Relaxed surfaces of CaV2O6 (C2/m)

Miller indices refer to the conventional cell with roughly a = 14.5 Å, b = 3.6 Å, c = 9.6 Å, beta = 109.4°. A slab's termination, or an adsorbate's site, needn't be the most stable one. Unless it was free, the lattice is the bulk crystal's, which may come from another functional.

A (100) slab (4 Ca, 24 O and 8 V atoms), relaxed in r2SCAN:
36
Lattice="3.571 0 0 0 9.2688 0 0 0 30.1316" pbc="T T F"
O 0 3.917 7.302
V 0 3.831 8.871
O 1.785 7.684 9.173
O 0 2.147 9.306
O 1.785 4.264 9.361
O 0 5.719 9.705
Ca 1.785 0.706 9.761
V 1.785 6.236 9.941
O 0 9.218 11.068
O 1.785 6.527 11.597
V 0 0.388 12.677
O 1.785 1.021 12.671
O 1.785 4.102 12.963
Ca 0 6.009 13.044
O 0 8.313 13.575
O 0 2.13 13.675
V 1.785 2.697 13.81
O 1.785 6.198 14.703
O 1.785 3.071 15.428
V 1.785 6.572 16.322
O 0 7.138 16.457
O 0 0.956 16.557
Ca 0 3.26 17.088
O 1.785 5.167 17.168
O 1.785 8.248 17.461
V 0 8.881 17.455
O 1.785 2.742 18.535
O 0 0.051 19.064
V 1.785 3.033 20.19
O 0 3.55 20.426
Ca 1.785 8.563 20.371
O 1.785 5.005 20.771
O 0 7.122 20.826
O 1.785 1.585 20.959
V 0 5.437 21.261
O 0 5.352 22.829
